Relaxed point defects in InAlN2 (Pmc21)

Each is one defect in a periodic cell, named by the atoms that it adds and removes. Nearby atoms may have rearranged, and its site needn't be the most stable one. Unless it was free, the lattice is the bulk crystal's, which may come from another functional.

Mg in place of one Al atom (Al15In16MgN32, charge +1), loosely relaxed in r2SCAN:
64
Lattice="-6.5874 5.7712 5.372 -6.5874 5.7712 -5.372 -6.5874 -5.7712 5.372" pbc="T T T"
In -6.59 4.657 -2.697
In -9.79 4.811 -2.553
N -9.915 6.911 -2.197
N -8.204 3.58 -1.878
N -4.94 3.602 -1.857
Al -11.528 3.997 -0.104
In -6.587 1.012 -0.011
In -3.294 1.013 -0.012
Al -8.186 3.822 -0.028
Al -4.94 3.805 0.024
In -9.876 6.9 -0.028
Al -11.528 9.62 -0.006
In -13.182 1.093 0.09
In -9.873 1.092 0.09
N -13.248 4.784 0.298
N -9.808 4.783 0.297
N -13.178 10.49 0.488
N -6.573 4.66 0.56
N -8.214 2.143 0.823
N -4.94 2.092 0.777
N -11.528 7.933 0.826
N -11.528 2.428 0.901
N -11.527 3.368 2.215
In -13.209 4.694 2.486
In -9.846 4.694 2.485
In -9.878 -1.114 2.675
Al -14.846 1.94 2.698
Al -8.209 1.941 2.699
Al -4.94 1.975 2.651
In -16.463 4.745 2.744
In -6.593 4.746 2.746
Al -14.824 7.683 2.697
Al -11.528 7.679 2.689
In -6.678 -0.959 2.819
Mg -11.528 1.582 2.903
N -6.553 1.14 3.176
N -13.165 6.766 3.167
N -9.89 6.766 3.166
N -13.375 0.922 3.264
N -9.68 0.922 3.264
N -16.481 6.857 3.258
N -4.94 -2.083 3.386
N -8.264 -2.19 3.493
N -14.767 3.653 3.5
N -8.29 3.653 3.5
N -4.94 3.652 3.5
Al -8.281 -1.949 5.343
In -6.593 1.129 5.345
In -13.228 0.967 5.406
In -9.828 0.967 5.406
Al -14.787 3.831 5.376
Al -8.268 3.831 5.376
N -9.895 -1.111 5.931
Al -11.528 3.851 5.945
N -16.465 4.717 5.861
N -13.168 4.691 5.933
N -9.887 4.692 5.932
N -8.254 -3.627 6.194
N -11.528 2.046 6.177
N -14.809 2.145 6.206
N -8.247 2.146 6.206
Al -14.819 1.912 8.069
Al -11.528 1.921 8.094
N -13.162 1.087 8.63

Mg in place of one Al atom (Al15In16MgN32, atomic moments summing to 0.8 μB), relaxed in r2SCAN:
64
Lattice="-6.5874 5.7712 5.372 -6.5874 5.7712 -5.372 -6.5874 -5.7712 5.372" pbc="T T T"
In -6.601 4.736 -2.687
In -9.867 4.768 -2.67
N -9.911 6.871 -2.181
N -8.245 3.631 -1.88
N -4.94 3.652 -1.888
In -9.879 1.003 -0.002
In -6.589 0.999 -0.012
In -3.291 0.998 -0.011
Al -11.528 3.804 -0.041
Al -8.23 3.8 -0.007
Al -4.94 3.803 -0.007
In -9.88 6.786 -0.003
Al -11.527 9.577 -0.008
N -13.178 4.676 0.488
N -9.877 4.676 0.489
N -6.585 4.657 0.511
N -13.175 10.434 0.494
N -11.528 2.105 0.676
N -8.227 2.103 0.8
N -4.94 2.097 0.788
N -11.528 7.88 0.801
In -9.866 -1.035 2.685
In -6.602 -1.002 2.701
Al -14.847 1.939 2.682
Mg -11.53 1.931 2.703
Al -8.208 1.94 2.682
Al -4.94 1.959 2.667
In -16.467 4.755 2.687
In -13.173 4.757 2.671
In -9.884 4.756 2.671
In -6.589 4.754 2.687
Al -14.826 7.72 2.674
Al -11.528 7.726 2.679
N -13.318 1.01 3.228
N -9.737 1.011 3.228
N -6.557 1.1 3.192
N -16.467 6.855 3.173
N -13.18 6.868 3.18
N -9.876 6.867 3.181
N -4.94 -2.098 3.447
N -8.223 -2.141 3.492
N -14.821 3.652 3.483
N -8.235 3.653 3.484
N -4.94 3.656 3.483
N -11.528 3.783 3.542
In -6.589 -4.768 5.369
Al -8.238 -1.971 5.365
In -13.183 0.999 5.368
In -9.871 0.998 5.368
In -6.588 1.015 5.37
Al -14.818 3.805 5.366
Al -11.527 3.832 5.391
Al -8.238 3.805 5.367
N -9.883 -1.114 5.883
N -16.468 4.663 5.866
N -13.192 4.676 5.898
N -9.865 4.676 5.898
N -8.241 -3.668 6.172
N -14.824 2.11 6.174
N -11.527 2.106 6.161
N -8.231 2.11 6.174
Al -14.817 1.948 8.046
Al -11.528 1.956 8.046
N -13.176 1.083 8.545

Mg in place of one Al atom (Al39In40MgN80, charge -1), relaxed in r2SCAN:
160
Lattice="13.1748 0 0 6.5874 5.7712 -10.744 6.5874 11.5424 5.372" pbc="T T T"
In 6.575 4.74 -8.059
In 9.894 4.74 -8.058
In 13.172 4.754 -8.053
In 16.472 4.755 -8.053
Mg 8.235 7.713 -8.056
Al 11.558 7.713 -8.064
Al 14.822 7.735 -8.077
Al 18.087 7.713 -8.063
In 9.88 10.519 -8.07
In 13.171 10.528 -8.064
In 16.472 10.528 -8.065
In 19.764 10.519 -8.069
N 13.209 6.863 -7.563
N 16.435 6.864 -7.563
N 10.026 6.788 -7.522
N 19.619 6.788 -7.523
N 11.538 9.426 -7.26
N 14.822 9.436 -7.269
N 18.106 9.426 -7.26
N 21.409 9.562 -7.213
Al 4.943 3.808 -5.387
Al 8.233 3.808 -5.382
Al 11.523 3.808 -5.387
Al 14.821 3.815 -5.386
In 6.578 6.787 -5.387
In 9.891 6.787 -5.387
In 13.174 6.795 -5.385
In 16.471 6.795 -5.385
Al 8.233 9.605 -5.373
Al 11.527 9.581 -5.381
Al 14.821 9.582 -5.39
Al 18.114 9.581 -5.381
In 19.764 12.546 -5.384
In 23.055 12.546 -5.384
In 13.174 12.558 -5.376
In 16.47 12.558 -5.377
Al 18.114 15.349 -5.381
Al 21.408 15.35 -5.376
Al 24.702 15.349 -5.381
Al 14.821 15.353 -5.382
N 6.588 4.666 -4.866
N 9.878 4.667 -4.865
N 13.169 4.682 -4.886
N 16.472 4.682 -4.886
N 13.178 10.449 -4.874
N 16.464 10.449 -4.874
N 13.172 16.206 -4.878
N 16.471 16.207 -4.878
N 19.761 16.215 -4.871
N 23.055 16.216 -4.871
N 9.894 10.45 -4.843
N 19.748 10.449 -4.843
N 8.235 7.885 -4.583
N 11.537 7.889 -4.564
N 14.823 7.887 -4.576
N 18.108 7.889 -4.565
N 11.524 13.647 -4.578
N 14.823 13.649 -4.578
N 18.121 13.647 -4.578
N 21.41 13.646 -4.578
Al 4.942 1.956 -2.7
Al 8.234 1.956 -2.698
Al 11.527 1.956 -2.7
Al 14.822 1.966 -2.689
In 6.588 4.753 -2.693
In 9.881 4.753 -2.693
In 13.166 4.764 -2.703
In 16.478 4.764 -2.703
Al 8.234 7.726 -2.707
Al 11.53 7.73 -2.694
Al 14.822 7.728 -2.698
Al 18.114 7.73 -2.694
In 9.882 10.519 -2.675
In 13.174 10.517 -2.692
In 16.469 10.517 -2.692
In 19.761 10.52 -2.675
Al 11.52 13.488 -2.699
Al 14.822 13.495 -2.7
Al 18.123 13.488 -2.699
Al 21.41 13.493 -2.698
N 6.587 6.864 -2.185
N 9.882 6.864 -2.186
N 13.175 6.869 -2.183
N 16.469 6.869 -2.184
N 9.877 12.626 -2.18
N 13.173 12.627 -2.192
N 16.471 12.626 -2.192
N 19.767 12.626 -2.179
N 4.942 3.656 -1.896
N 8.234 3.656 -1.893
N 11.527 3.656 -1.896
N 14.822 3.689 -1.932
N 8.234 9.419 -1.884
N 11.532 9.425 -1.881
N 14.821 9.426 -1.888
N 18.112 9.426 -1.881
N 11.515 15.172 -1.888
N 14.822 15.186 -1.888
N 18.129 15.172 -1.888
N 21.41 15.192 -1.893
In 3.301 1.014 0.002
In 6.59 1.013 -0.003
In 9.88 1.014 -0.004
In 13.169 1.013 0.002
Al 4.941 3.81 -0.016
Al 8.233 3.814 -0.016
Al 11.527 3.81 -0.016
Al 14.821 3.806 -0.047
In 6.588 6.791 -0.004
In 9.881 6.791 -0.005
In 13.175 6.785 0.001
In 16.469 6.786 0
Al 8.233 9.582 -0.008
Al 11.528 9.583 -0.006
Al 14.821 9.582 -0.01
Al 18.114 9.583 -0.007
In 9.879 12.561 0.004
In 13.175 12.557 -0.007
In 16.47 12.557 -0.007
In 19.765 12.561 0.005
N 3.296 4.679 0.483
N 6.589 4.682 0.494
N 9.878 4.682 0.493
N 13.17 4.679 0.484
N 9.88 10.446 0.5
N 13.175 10.447 0.502
N 16.467 10.447 0.502
N 19.761 10.446 0.501
N 1.648 2.109 0.662
N 4.957 2.117 0.795
N 8.235 2.118 0.788
N 11.514 2.117 0.795
N 8.235 7.884 0.799
N 11.527 7.886 0.798
N 14.822 7.886 0.798
N 18.118 7.886 0.798
N 14.822 13.647 0.795
N 11.532 13.652 0.794
N 18.113 13.652 0.794
N 21.41 13.66 0.798
Al 4.941 7.734 2.676
Al 8.234 7.731 2.676
Al 11.528 7.735 2.676
Al 14.822 7.727 2.678
In 6.588 10.532 2.689
In 9.88 10.531 2.688
In 13.177 10.524 2.687
In 16.467 10.523 2.686
N 6.588 6.869 3.184
N 9.881 6.869 3.184
N 13.167 6.877 3.18
N 16.477 6.877 3.18
N 9.888 12.636 3.17
N 13.177 12.633 3.183
N 16.467 12.633 3.182
N 19.756 12.636 3.17
N 8.234 9.428 3.48
N 11.526 9.432 3.482
N 14.822 9.428 3.487
N 18.117 9.432 3.481
